Relaxed structures from a DFT study of atomic H adsorbed on Al-terminated θ-CuAl2(001) precovered with 4.1 CH3 per nm²

They can include metastable forms and reference structures, such as a clean host or a free molecule. Learned potentials proposed many of the starting structures, and made any amorphous part.

A slab (Al64C6Cu24H19), relaxed in rev-vdW-DF2 with the first 48 atoms held:
113
Lattice="12.0884 0 0 0 12.0884 0 0 0 22.5" pbc="T T F"
Al 3.979 0.957 6
Al 10.023 0.957 6
Al 0.957 2.065 6
Al 7.001 2.065 6
Al 5.088 3.979 6
Al 11.132 3.979 6
Al 2.065 5.088 6
Al 8.11 5.088 6
Al 3.979 7.001 6
Al 10.023 7.001 6
Al 0.957 8.11 6
Al 7.001 8.11 6
Al 5.088 10.023 6
Al 11.132 10.023 6
Al 2.065 11.132 6
Al 8.11 11.132 6
Cu 0 0 7.218
Cu 6.044 0 7.218
Cu 3.022 3.022 7.218
Cu 9.066 3.022 7.218
Cu 0 6.044 7.218
Cu 6.044 6.044 7.218
Cu 3.022 9.066 7.218
Cu 9.066 9.066 7.218
Al 2.065 0.957 8.435
Al 8.11 0.957 8.435
Al 5.088 2.065 8.435
Al 11.132 2.065 8.435
Al 0.957 3.979 8.435
Al 7.001 3.979 8.435
Al 3.979 5.088 8.435
Al 10.023 5.088 8.435
Al 2.065 7.001 8.435
Al 8.11 7.001 8.435
Al 5.088 8.11 8.435
Al 11.132 8.11 8.435
Al 0.957 10.023 8.435
Al 7.001 10.023 8.435
Al 3.979 11.132 8.435
Al 10.023 11.132 8.435
Cu 0 0 9.653
Cu 6.044 0 9.653
Cu 3.022 3.022 9.653
Cu 9.066 3.022 9.653
Cu 0 6.044 9.653
Cu 6.044 6.044 9.653
Cu 3.022 9.066 9.653
Cu 9.066 9.066 9.653
Al 9.956 0.908 10.736
Al 8.169 5.131 10.728
Al 3.912 6.97 10.707
Al 3.979 0.959 10.772
Al 5.111 3.953 10.827
Al 2.035 5.094 10.78
Al 6.986 8.142 10.819
Al 11.136 9.982 10.787
Al 2.064 11.15 10.788
Al 7.038 2.016 10.91
Al 0.959 2.064 10.857
Al 11.111 4.014 10.89
Al 10.078 7.057 10.872
Al 0.971 8.073 10.867
Al 5.068 10.06 10.851
Al 8.051 11.081 10.887
Cu 0.038 0.001 12.117
Cu 3.009 3.025 12.14
Cu 9.064 3.038 12.12
Cu 6.024 6.07 12.103
Cu 2.973 9.103 12.133
Cu 12.063 6.089 12.218
Cu 9.039 9.066 12.159
Cu 6.085 12.062 12.211
Al 5.081 8.174 12.923
Al 11.121 2.051 13.025
Al 3.752 5.334 12.982
Al 8.281 6.753 12.963
Al 0.716 9.873 12.997
Al 9.914 11.335 13
Al 3.745 11.398 13.014
Al 5.096 2.114 13.092
Al 0.923 3.961 13.06
Al 6.97 3.993 13.054
Al 1.84 1.199 13.61
Al 8.002 1.195 13.585
Al 10.191 4.845 13.6
Al 1.854 7.273 13.593
Al 10.879 7.958 13.591
Al 7.305 10.283 13.616
H 5.96 9.037 14.017
C 7.838 1.601 15.54
C 1.634 1.297 15.593
C 10.379 4.503 15.563
C 1.923 7.421 15.583
C 10.521 7.981 15.558
C 7.52 10.295 15.599
H 7.82 2.683 15.742
H 10.31 3.432 15.806
H 9.497 7.666 15.809
H 0.864 2.002 15.939
H 11.344 4.875 15.943
H 2.981 7.511 15.88
H 10.652 9.016 15.916
H 7.607 9.248 15.933
H 1.38 0.295 15.977
H 6.924 1.161 15.966
H 2.596 1.591 16.044
H 1.377 8.284 15.991
H 8.399 10.845 15.962
H 8.699 1.172 16.078
H 9.58 5.027 16.113
H 1.523 6.506 16.052
H 11.222 7.339 16.11
H 6.621 10.725 16.069

A slab (Al64C6Cu24H19), relaxed in rev-vdW-DF2 with the first 48 atoms held:
113
Lattice="12.0884 0 0 0 12.0884 0 0 0 22.5" pbc="T T F"
Al 3.979 0.957 6
Al 10.023 0.957 6
Al 0.957 2.065 6
Al 7.001 2.065 6
Al 5.088 3.979 6
Al 11.132 3.979 6
Al 2.065 5.088 6
Al 8.11 5.088 6
Al 3.979 7.001 6
Al 10.023 7.001 6
Al 0.957 8.11 6
Al 7.001 8.11 6
Al 5.088 10.023 6
Al 11.132 10.023 6
Al 2.065 11.132 6
Al 8.11 11.132 6
Cu 0 0 7.218
Cu 6.044 0 7.218
Cu 3.022 3.022 7.218
Cu 9.066 3.022 7.218
Cu 0 6.044 7.218
Cu 6.044 6.044 7.218
Cu 3.022 9.066 7.218
Cu 9.066 9.066 7.218
Al 2.065 0.957 8.435
Al 8.11 0.957 8.435
Al 5.088 2.065 8.435
Al 11.132 2.065 8.435
Al 0.957 3.979 8.435
Al 7.001 3.979 8.435
Al 3.979 5.088 8.435
Al 10.023 5.088 8.435
Al 2.065 7.001 8.435
Al 8.11 7.001 8.435
Al 5.088 8.11 8.435
Al 11.132 8.11 8.435
Al 0.957 10.023 8.435
Al 7.001 10.023 8.435
Al 3.979 11.132 8.435
Al 10.023 11.132 8.435
Cu 0 0 9.653
Cu 6.044 0 9.653
Cu 3.022 3.022 9.653
Cu 9.066 3.022 9.653
Cu 0 6.044 9.653
Cu 6.044 6.044 9.653
Cu 3.022 9.066 9.653
Cu 9.066 9.066 9.653
Al 9.957 0.905 10.749
Al 8.172 5.142 10.713
Al 3.966 0.947 10.783
Al 0.919 2.116 10.775
Al 5.105 3.981 10.812
Al 3.915 6.951 10.793
Al 0.983 8.057 10.834
Al 7.007 8.114 10.825
Al 5.094 10.026 10.809
Al 11.138 9.968 10.764
Al 2.066 11.132 10.814
Al 7.044 2.028 10.895
Al 11.089 4.045 10.929
Al 2.058 5.106 10.865
Al 10.085 7.048 10.873
Al 8.067 11.076 10.896
Cu 9.095 3.005 12.111
Cu 3.07 3.088 12.135
Cu 5.999 6.056 12.121
Cu 2.98 9.07 12.134
Cu 12.087 12.072 12.072
Cu 12.069 6.051 12.228
Cu 9.056 9.058 12.161
Cu 6.112 12.034 12.2
Al 5.143 8.213 12.901
Al 5.183 2.059 13.013
Al 7.103 4.009 13.037
Al 8.28 6.759 12.966
Al 0.673 9.912 12.979
Al 9.924 11.319 13.001
Al 2.016 1.022 13.119
Al 11.137 2.004 13.066
Al 0.919 3.86 13.066
Al 3.879 11.261 13.055
Al 1.608 7.447 13.52
Al 8.05 1.162 13.57
Al 4.484 4.636 13.566
Al 10.157 4.838 13.595
Al 10.845 7.946 13.605
Al 7.33 10.275 13.617
H 5.991 9.039 14.043
C 7.776 1.616 15.506
C 4.267 4.774 15.536
C 2.033 7.289 15.452
C 10.366 4.49 15.556
H 3.114 7.3 15.643
C 10.537 7.974 15.582
C 7.554 10.301 15.601
H 7.753 2.701 15.691
H 10.317 3.418 15.797
H 6.84 1.185 15.896
H 3.217 4.728 15.855
H 11.324 4.88 15.934
H 4.713 5.695 15.941
H 1.607 6.386 15.914
H 9.543 7.604 15.871
H 10.621 9.021 15.921
H 7.647 9.256 15.94
H 4.796 3.917 15.982
H 1.593 8.167 15.951
H 8.431 10.857 15.957
H 8.607 1.195 16.096
H 9.558 5 16.106
H 11.291 7.382 16.12
H 6.655 10.73 16.073

A slab (Al64C6Cu24H19), relaxed in rev-vdW-DF2 with the first 48 atoms held:
113
Lattice="12.0884 0 0 0 12.0884 0 0 0 22.5" pbc="T T F"
Al 3.979 0.957 6
Al 10.023 0.957 6
Al 0.957 2.065 6
Al 7.001 2.065 6
Al 5.088 3.979 6
Al 11.132 3.979 6
Al 2.065 5.088 6
Al 8.11 5.088 6
Al 3.979 7.001 6
Al 10.023 7.001 6
Al 0.957 8.11 6
Al 7.001 8.11 6
Al 5.088 10.023 6
Al 11.132 10.023 6
Al 2.065 11.132 6
Al 8.11 11.132 6
Cu 0 0 7.218
Cu 6.044 0 7.218
Cu 3.022 3.022 7.218
Cu 9.066 3.022 7.218
Cu 0 6.044 7.218
Cu 6.044 6.044 7.218
Cu 3.022 9.066 7.218
Cu 9.066 9.066 7.218
Al 2.065 0.957 8.435
Al 8.11 0.957 8.435
Al 5.088 2.065 8.435
Al 11.132 2.065 8.435
Al 0.957 3.979 8.435
Al 7.001 3.979 8.435
Al 3.979 5.088 8.435
Al 10.023 5.088 8.435
Al 2.065 7.001 8.435
Al 8.11 7.001 8.435
Al 5.088 8.11 8.435
Al 11.132 8.11 8.435
Al 0.957 10.023 8.435
Al 7.001 10.023 8.435
Al 3.979 11.132 8.435
Al 10.023 11.132 8.435
Cu 0 0 9.653
Cu 6.044 0 9.653
Cu 3.022 3.022 9.653
Cu 9.066 3.022 9.653
Cu 0 6.044 9.653
Cu 6.044 6.044 9.653
Cu 3.022 9.066 9.653
Cu 9.066 9.066 9.653
Al 3.958 0.944 10.744
Al 8.162 5.147 10.747
Al 9.962 0.908 10.754
Al 5.061 3.982 10.828
Al 11.168 3.954 10.793
Al 3.906 6.96 10.793
Al 0.979 8.093 10.823
Al 6.965 8.148 10.79
Al 11.132 9.994 10.788
Al 5.056 10.065 10.842
Al 2.058 11.142 10.79
Al 0.999 2.034 10.905
Al 7.001 2.028 10.877
Al 2.063 5.101 10.863
Al 10.083 7.064 10.903
Al 8.067 11.088 10.894
Cu 0.021 0.029 12.113
Cu 9.043 2.989 12.081
Cu 5.963 6.046 12.135
Cu 2.979 9.1 12.13
Cu 3 3.041 12.165
Cu 0.029 6.104 12.181
Cu 9.044 9.08 12.163
Cu 6.108 12.035 12.193
Al 5.135 8.226 12.902
Al 5.085 1.99 13.05
Al 7.005 3.934 12.995
Al 8.15 6.891 13.004
Al 0.701 9.959 13.002
Al 9.933 11.332 13.015
Al 3.766 11.388 13.007
Al 11.067 2.064 13.079
Al 0.839 3.934 13.064
Al 10.015 5.036 13.093
Al 1.633 7.486 13.519
Al 1.851 1.16 13.591
Al 8.027 1.156 13.571
Al 4.417 4.602 13.562
Al 10.871 7.991 13.584
Al 7.329 10.289 13.623
H 5.962 9.079 14.042
C 7.795 1.645 15.504
C 4.207 4.766 15.53
C 2.013 7.317 15.461
C 1.651 1.298 15.573
C 10.552 7.832 15.553
C 7.553 10.318 15.607
H 7.849 2.733 15.668
H 3.09 7.342 15.678
H 9.492 7.674 15.802
H 6.836 1.288 15.913
H 0.738 1.813 15.906
H 3.157 4.732 15.853
H 4.662 5.687 15.922
H 1.588 6.405 15.905
H 1.65 0.282 16.003
H 2.518 1.836 15.989
H 4.73 3.91 15.986
H 11.13 7 15.984
H 1.549 8.184 15.957
H 10.881 8.762 16.045
H 7.6 9.274 15.957
H 8.457 10.837 15.955
H 8.602 1.178 16.091
H 6.678 10.792 16.079

A slab (Al64C6Cu24H19), relaxed in rev-vdW-DF2 with the first 48 atoms held:
113
Lattice="12.0884 0 0 0 12.0884 0 0 0 22.5" pbc="T T F"
Al 3.979 0.957 6
Al 10.023 0.957 6
Al 0.957 2.065 6
Al 7.001 2.065 6
Al 5.088 3.979 6
Al 11.132 3.979 6
Al 2.065 5.088 6
Al 8.11 5.088 6
Al 3.979 7.001 6
Al 10.023 7.001 6
Al 0.957 8.11 6
Al 7.001 8.11 6
Al 5.088 10.023 6
Al 11.132 10.023 6
Al 2.065 11.132 6
Al 8.11 11.132 6
Cu 0 0 7.218
Cu 6.044 0 7.218
Cu 3.022 3.022 7.218
Cu 9.066 3.022 7.218
Cu 0 6.044 7.218
Cu 6.044 6.044 7.218
Cu 3.022 9.066 7.218
Cu 9.066 9.066 7.218
Al 2.065 0.957 8.435
Al 8.11 0.957 8.435
Al 5.088 2.065 8.435
Al 11.132 2.065 8.435
Al 0.957 3.979 8.435
Al 7.001 3.979 8.435
Al 3.979 5.088 8.435
Al 10.023 5.088 8.435
Al 2.065 7.001 8.435
Al 8.11 7.001 8.435
Al 5.088 8.11 8.435
Al 11.132 8.11 8.435
Al 0.957 10.023 8.435
Al 7.001 10.023 8.435
Al 3.979 11.132 8.435
Al 10.023 11.132 8.435
Cu 0 0 9.653
Cu 6.044 0 9.653
Cu 3.022 3.022 9.653
Cu 9.066 3.022 9.653
Cu 0 6.044 9.653
Cu 6.044 6.044 9.653
Cu 3.022 9.066 9.653
Cu 9.066 9.066 9.653
Al 9.95 0.909 10.747
Al 8.152 5.123 10.75
Al 0.922 2.11 10.787
Al 5.083 3.98 10.806
Al 0.981 8.056 10.823
Al 7.007 8.11 10.81
Al 5.1 10.017 10.766
Al 11.141 9.971 10.765
Al 2.108 11.155 10.789
Al 4.029 0.984 10.884
Al 7.007 2.045 10.87
Al 11.077 4.041 10.918
Al 2.086 5.112 10.883
Al 3.959 6.983 10.884
Al 10.067 7.033 10.865
Al 8.058 11.086 10.888
Cu 3.058 3.03 12.149
Cu 9.054 3.019 12.115
Cu 6.007 6.059 12.134
Cu 2.986 9.035 12.124
Cu 9.063 9.062 12.139
Cu 12.078 12.072 12.082
Cu 6.1 0.012 12.174
Cu 12.06 6.052 12.218
Al 6.939 3.872 12.991
Al 8.258 6.786 12.989
Al 5.268 8.335 13.002
Al 0.71 9.922 12.969
Al 9.881 11.307 12.988
Al 2.094 0.87 13.066
Al 11.103 2.011 13.068
Al 0.898 3.851 13.061
Al 3.993 11.096 13.104
Al 4.974 1.87 13.463
Al 4.395 4.666 13.499
Al 1.584 7.441 13.519
Al 8.009 1.16 13.569
Al 10.145 4.855 13.584
Al 10.831 7.959 13.593
Al 7.204 10.212 13.563
H 4.641 1.553 15.009
C 7.858 1.555 15.527
C 10.319 4.521 15.549
C 4.203 4.864 15.463
C 1.99 7.343 15.459
C 10.528 8.029 15.569
C 7.37 10.213 15.552
H 7.835 2.635 15.736
H 3.069 7.373 15.66
H 10.295 3.45 15.799
H 3.16 4.853 15.804
H 4.688 5.779 15.833
H 4.712 3.996 15.912
H 11.26 4.94 15.939
H 1.568 6.45 15.943
H 9.512 7.721 15.857
H 1.533 8.23 15.924
H 10.67 9.072 15.897
H 7.373 9.165 15.893
H 8.275 10.701 15.94
H 6.954 1.105 15.962
H 8.734 1.13 16.044
H 6.492 10.71 15.995
H 9.488 5.013 16.079
H 11.244 7.401 16.119

A slab (Al64C6Cu24H19), relaxed in rev-vdW-DF2 with the first 48 atoms held:
113
Lattice="12.0884 0 0 0 12.0884 0 0 0 22.5" pbc="T T F"
Al 3.979 0.957 6
Al 10.023 0.957 6
Al 0.957 2.065 6
Al 7.001 2.065 6
Al 5.088 3.979 6
Al 11.132 3.979 6
Al 2.065 5.088 6
Al 8.11 5.088 6
Al 3.979 7.001 6
Al 10.023 7.001 6
Al 0.957 8.11 6
Al 7.001 8.11 6
Al 5.088 10.023 6
Al 11.132 10.023 6
Al 2.065 11.132 6
Al 8.11 11.132 6
Cu 0 0 7.218
Cu 6.044 0 7.218
Cu 3.022 3.022 7.218
Cu 9.066 3.022 7.218
Cu 0 6.044 7.218
Cu 6.044 6.044 7.218
Cu 3.022 9.066 7.218
Cu 9.066 9.066 7.218
Al 2.065 0.957 8.435
Al 8.11 0.957 8.435
Al 5.088 2.065 8.435
Al 11.132 2.065 8.435
Al 0.957 3.979 8.435
Al 7.001 3.979 8.435
Al 3.979 5.088 8.435
Al 10.023 5.088 8.435
Al 2.065 7.001 8.435
Al 8.11 7.001 8.435
Al 5.088 8.11 8.435
Al 11.132 8.11 8.435
Al 0.957 10.023 8.435
Al 7.001 10.023 8.435
Al 3.979 11.132 8.435
Al 10.023 11.132 8.435
Cu 0 0 9.653
Cu 6.044 0 9.653
Cu 3.022 3.022 9.653
Cu 9.066 3.022 9.653
Cu 0 6.044 9.653
Cu 6.044 6.044 9.653
Cu 3.022 9.066 9.653
Cu 9.066 9.066 9.653
Al 0.874 2.15 10.717
Al 8.17 5.145 10.714
Al 5.136 9.975 10.699
Al 3.978 0.936 10.811
Al 9.961 0.903 10.755
Al 5.096 4.001 10.81
Al 0.98 8.054 10.813
Al 7.031 8.102 10.829
Al 11.137 9.977 10.755
Al 2.077 11.121 10.829
Al 7.048 2.054 10.869
Al 11.064 4.059 10.928
Al 2.085 5.123 10.884
Al 3.948 6.992 10.891
Al 10.082 7.043 10.873
Al 8.078 11.087 10.892
Cu 9.086 3.006 12.115
Cu 3.077 3.058 12.146
Cu 6 6.095 12.134
Cu 2.971 9.049 12.127
Cu 0.006 12.05 12.087
Cu 6.125 0.002 12.169
Cu 12.054 6.035 12.219
Cu 9.077 9.057 12.153
Al 2.043 0.981 12.974
Al 5.253 2.133 12.977
Al 0.905 3.83 13.047
Al 8.273 6.785 12.987
Al 5.256 8.354 12.992
Al 0.659 9.865 12.96
Al 4.104 11.035 13.029
Al 9.888 11.308 13.002
Al 11.118 1.98 13.078
Al 7.138 4.083 13.067
Al 4.471 4.673 13.54
Al 1.613 7.394 13.484
Al 8.04 1.164 13.57
Al 10.154 4.832 13.595
Al 10.841 7.922 13.612
Al 7.21 10.206 13.56
H 3.047 12.054 14.035
C 2.048 7.266 15.416
C 7.761 1.564 15.516
C 4.265 4.777 15.514
C 7.395 10.187 15.549
C 10.365 4.49 15.556
H 3.129 7.301 15.603
C 10.546 7.973 15.591
H 7.724 2.644 15.73
H 10.276 3.421 15.802
H 3.218 4.712 15.839
H 6.829 1.112 15.891
H 4.807 3.917 15.939
H 11.341 4.842 15.925
H 4.704 5.694 15.932
H 1.638 6.364 15.894
H 9.546 7.626 15.889
H 1.593 8.145 15.901
H 10.652 9.02 15.92
H 7.441 9.136 15.877
H 8.287 10.703 15.934
H 6.505 10.644 16.012
H 8.595 1.137 16.097
H 9.582 5.032 16.11
H 11.291 7.371 16.13

A slab (Al64C6Cu24H18), relaxed in rev-vdW-DF2 with the first 48 atoms held:
112
Lattice="12.0884 0 0 0 12.0884 0 0 0 22.5" pbc="T T F"
Al 3.979 0.957 6
Al 10.023 0.957 6
Al 0.957 2.065 6
Al 7.001 2.065 6
Al 5.088 3.979 6
Al 11.132 3.979 6
Al 2.065 5.088 6
Al 8.11 5.088 6
Al 3.979 7.001 6
Al 10.023 7.001 6
Al 0.957 8.11 6
Al 7.001 8.11 6
Al 5.088 10.023 6
Al 11.132 10.023 6
Al 2.065 11.132 6
Al 8.11 11.132 6
Cu 0 0 7.218
Cu 6.044 0 7.218
Cu 3.022 3.022 7.218
Cu 9.066 3.022 7.218
Cu 0 6.044 7.218
Cu 6.044 6.044 7.218
Cu 3.022 9.066 7.218
Cu 9.066 9.066 7.218
Al 2.065 0.957 8.435
Al 8.11 0.957 8.435
Al 5.088 2.065 8.435
Al 11.132 2.065 8.435
Al 0.957 3.979 8.435
Al 7.001 3.979 8.435
Al 3.979 5.088 8.435
Al 10.023 5.088 8.435
Al 2.065 7.001 8.435
Al 8.11 7.001 8.435
Al 5.088 8.11 8.435
Al 11.132 8.11 8.435
Al 0.957 10.023 8.435
Al 7.001 10.023 8.435
Al 3.979 11.132 8.435
Al 10.023 11.132 8.435
Cu 0 0 9.653
Cu 6.044 0 9.653
Cu 3.022 3.022 9.653
Cu 9.066 3.022 9.653
Cu 0 6.044 9.653
Cu 6.044 6.044 9.653
Cu 3.022 9.066 9.653
Cu 9.066 9.066 9.653
Al 8.17 5.143 10.718
Al 3.969 0.935 10.787
Al 9.963 0.909 10.753
Al 0.923 2.106 10.791
Al 5.09 3.996 10.815
Al 0.982 8.056 10.821
Al 7.005 8.12 10.819
Al 5.099 10.018 10.771
Al 11.142 9.973 10.764
Al 2.074 11.123 10.816
Al 7.037 2.049 10.876
Al 11.088 4.036 10.919
Al 2.082 5.124 10.871
Al 3.955 6.995 10.883
Al 10.078 7.04 10.869
Al 8.077 11.084 10.878
Cu 9.082 3.007 12.115
Cu 3.056 3.059 12.14
Cu 5.992 6.081 12.141
Cu 2.985 9.048 12.132
Cu 9.075 9.058 12.144
Cu 0.003 12.064 12.09
Cu 12.057 6.045 12.216
Cu 6.125 12.066 12.165
Al 5.179 2.061 13.011
Al 7.093 4.029 13.038
Al 8.263 6.787 12.981
Al 5.259 8.355 13.004
Al 0.696 9.9 12.98
Al 9.889 11.309 12.996
Al 2.119 0.901 13.074
Al 11.123 1.999 13.076
Al 0.906 3.852 13.059
Al 4.005 11.135 13.109
Al 1.605 7.415 13.498
Al 8.021 1.157 13.567
Al 4.458 4.637 13.553
Al 10.149 4.843 13.587
Al 10.843 7.942 13.599
Al 7.224 10.195 13.563
C 2.039 7.265 15.428
C 7.759 1.564 15.514
C 4.272 4.768 15.527
C 10.344 4.506 15.551
H 3.122 7.272 15.614
C 10.538 7.996 15.575
C 7.395 10.193 15.554
H 7.758 2.645 15.725
H 10.316 3.433 15.796
H 6.814 1.143 15.892
H 3.228 4.718 15.865
H 11.291 4.917 15.936
H 4.723 5.689 15.926
H 1.609 6.369 15.9
H 9.55 7.616 15.874
H 1.608 8.151 15.921
H 10.606 9.05 15.897
H 7.436 9.143 15.889
H 8.284 10.709 15.942
H 4.811 3.911 15.961
H 6.502 10.654 16.005
H 8.58 1.111 16.093
H 9.521 5 16.092
H 11.304 7.426 16.122
